Crystal record: KH2SI (Pmma)

This crystal was built from RbH2SeI (Pmma; itself a constructed crystal) by replacing Se by S, then replacing Rb by K.

Method
Our DFT code relaxed the cell in r2SCAN, with our DFT code's soft PAW datasets, plane waves to 500 eV, Gaussian smearing of 0.02 eV. A copy was also relaxed with the hybrid HSE06 (VASP) and PBEsol (our DFT code).

Computing times, on virtual CPUs of a shared AMD EPYC server
Method | k-points | One run
r2SCAN (our DFT code) | 3×5×4 | 31 s on 1 CPU
PBEsol (our DFT code) | 3×5×4 | 24 s on 1 CPU
r2SCAN+SOC (our DFT code) | 3×5×4 | 53 s on 4 CPUs
mBEEF (VASP) | 3×5×4 | not given
DSH (our DFT code) | 1×3×2 | 28 s on 1 CPU
HSE06 (VASP) | 2×4×3 | not given
One run is the wall time to compute the 10-atom cell from scratch, at fixed geometry with those k-points, plus any analysis of its bands, orbitals and charges, which differs between methods. One run of DSH (our DFT code) leaves out the run for its permittivity. Semilocal runs correct the energies, forces and stresses of HSE06 (VASP) for a coarse k-mesh, and a single run's time leaves them out.

Spin-orbit coupling is left out of the properties listed below, though the crystal holds I. The formation energy's elemental references include the I2 molecule and the S8 molecule. The HSE06 k-mesh is coarse, which can put its gap about 0.05 eV off.

Structure
{"space_group": "Pmma (No. 51)", "abc_angstrom": [9.4, 4.951, 6.577], "angles": [90, 90, 90], "sites": [["H", "4k", 0.25, 0.197, 0.4997], ["S", "2e", 0.25, 0, 0.6422], ["K", "2a", 0, 0, 0], ["I", "2f", 0.25, 0.5, 0.1358]]}

Stability
At 0 K, r2SCAN finds no imaginary vibration at the zone centre, though the machine-learned potential PET-OMat-S finds almost no stiffness against one strain.

Properties
Property | Method and value
Band gap (eV) | r2SCAN gives 4.46, HSE06 gives 4.88, PBEsol gives 3.91
Formation energy (eV/atom) | r2SCAN gives −0.815, HSE06 gives −0.772, PBEsol gives −0.747
Volume per atom (Å³) | r2SCAN gives 30.61, HSE06 gives 31.33, PBEsol gives 28.95
Mean static permittivity | r2SCAN gives 4.4, PBEsol gives 5.1

In r2SCAN the gap is nearly direct; the valence edge is mainly I p; the conduction edge is mainly K s. The hybrid DSH in our DFT code disagrees on the band gap, giving 6.78 eV. LDA in the program VASP has no result, as it relaxes the parent to another structure. PBEsol+D3(BJ) in the program GPAW has no result, as it relaxes the parent to another structure.